Relaxed structures from a DFT study of CCCCC adsorbed on Si-terminated C54-TiSi2(111)

They can include metastable forms and reference structures, such as a clean host or a free molecule. Learned potentials proposed many of the starting structures, and made any amorphous part.

A slab (C5Si48Ti24), relaxed in rev-vdW-DF2 with the first 30 atoms held:
77
Lattice="11.8869 0 0 -3.2621 11.4608 0 0 0 20" pbc="T T F"
Si 0.07 2.651 6
Si 6.014 2.651 6
Si 2.945 6.471 6
Si 8.889 6.471 6
Si -0.123 10.292 6
Si 5.82 10.292 6
Si 3.042 1.896 6.934
Si 8.986 1.896 6.934
Si -0.026 5.716 6.934
Si 5.917 5.716 6.934
Si 2.849 9.536 6.934
Si 8.792 9.536 6.934
Ti 5.072 0.384 7.256
Ti 11.016 0.384 7.256
Ti 2.004 4.204 7.256
Ti 7.947 4.204 7.256
Ti -1.065 8.024 7.256
Ti 4.879 8.024 7.256
Ti -0.968 3.448 8.19
Ti 4.975 3.448 8.19
Ti 1.907 7.269 8.19
Ti 7.85 7.269 8.19
Ti -1.162 11.089 8.19
Ti 4.782 11.089 8.19
Si 1.062 1.936 8.512
Si 7.005 1.936 8.512
Si 3.937 5.757 8.512
Si 9.88 5.757 8.512
Si 0.868 9.577 8.512
Si 6.812 9.577 8.512
Si 6.892 5.063 9.392
Si 3.778 8.858 9.434
Si 3.985 1.199 9.463
Si 9.969 1.196 9.454
Si 0.952 5.027 9.466
Si -2.147 8.83 9.478
Si 8.873 3.42 9.7
Si 2.938 3.458 9.726
Si 5.785 7.289 9.709
Si 2.714 11.104 9.729
Si 8.682 11.085 9.74
Si -0.147 7.258 9.762
Si -0.005 2.696 10.501
Si -0.263 10.343 10.527
Si 5.704 10.312 10.525
Si 5.894 2.642 10.613
Si 8.741 6.484 10.656
Si 2.843 6.56 10.663
Ti 4.904 4.992 11.012
Ti 7.961 1.143 11.058
Ti 1.957 1.162 11.143
Ti 1.761 8.845 11.066
Ti 7.731 8.828 11.143
Ti -1.047 4.956 11.151
Ti 7.685 4.249 11.744
Ti 10.886 0.456 11.897
Ti 1.987 4.258 11.941
Ti 4.71 8.088 11.851
Ti 5.041 0.498 11.965
Ti -1.173 7.972 11.979
Si 3.845 2.641 12.205
Si 3.631 10.346 12.239
Si 0.983 6.567 12.264
Si -2.301 10.329 12.253
Si 6.634 6.7 12.461
Si 9.578 2.64 12.603
Si 0.096 2.739 12.843
Si 0.054 10.243 12.866
Si 5.953 10.266 12.884
C 4.215 4.359 13.024
Si 9.25 5.995 13.084
Si 3.514 6.136 13.091
Si 6.503 2.412 13.325
C 5.654 4.181 13.29
C 6.67 5.195 13.565
C 8.192 3.262 13.703
C 8.009 4.694 13.822

A slab (C5Si48Ti24), relaxed in rev-vdW-DF2 with the first 30 atoms held:
77
Lattice="11.8869 0 0 -3.2621 11.4608 0 0 0 20" pbc="T T F"
Si 0.07 2.651 6
Si 6.014 2.651 6
Si 2.945 6.471 6
Si 8.889 6.471 6
Si -0.123 10.292 6
Si 5.82 10.292 6
Si 3.042 1.896 6.934
Si 8.986 1.896 6.934
Si -0.026 5.716 6.934
Si 5.917 5.716 6.934
Si 2.849 9.536 6.934
Si 8.792 9.536 6.934
Ti 5.072 0.384 7.256
Ti 11.016 0.384 7.256
Ti 2.004 4.204 7.256
Ti 7.947 4.204 7.256
Ti -1.065 8.024 7.256
Ti 4.879 8.024 7.256
Ti -0.968 3.448 8.19
Ti 4.975 3.448 8.19
Ti 1.907 7.269 8.19
Ti 7.85 7.269 8.19
Ti -1.162 11.089 8.19
Ti 4.782 11.089 8.19
Si 1.062 1.936 8.512
Si 7.005 1.936 8.512
Si 3.937 5.757 8.512
Si 9.88 5.757 8.512
Si 0.868 9.577 8.512
Si 6.812 9.577 8.512
Si 6.893 5.03 9.442
Si 3.786 8.828 9.447
Si 3.996 1.212 9.47
Si 9.929 1.167 9.465
Si 0.939 5.017 9.456
Si -2.137 8.836 9.454
Si 8.897 3.39 9.68
Si -0.152 7.277 9.72
Si 5.797 7.265 9.709
Si 2.7 11.075 9.728
Si 8.683 11.072 9.707
Si 2.921 3.462 9.774
Si -0.089 2.591 10.496
Si -0.239 10.367 10.533
Si 5.914 2.74 10.63
Si 2.771 6.5 10.562
Si 5.661 10.313 10.556
Si 8.778 6.572 10.694
Ti 7.865 1.144 11.081
Ti -1.039 5.002 11.071
Ti 4.866 5.028 11.098
Ti 7.7 8.824 11.081
Ti 1.802 8.853 11.098
Ti 2.012 1.222 11.213
Ti 8.07 4.316 11.769
Ti 10.861 0.325 11.873
Ti 4.743 8.014 11.88
Ti -1.177 8.071 11.895
Ti 5.006 0.479 11.952
Ti 1.693 4.225 11.968
Si -2.303 10.32 12.229
Si 3.668 10.338 12.249
Si 3.987 2.857 12.293
Si 0.782 6.654 12.303
Si 6.727 6.51 12.375
Si 9.353 1.976 12.905
Si 0.182 2.255 12.867
C -0.289 4.098 12.934
Si 3.105 6.342 12.923
Si 6.025 10.05 12.923
Si 0.044 10.272 12.887
Si 6.472 2.799 13.079
Si 9.582 6.258 13.304
C 10.297 4.499 13.364
C 7.806 5.58 13.574
C 9.166 3.602 13.691
C 7.841 4.167 13.859
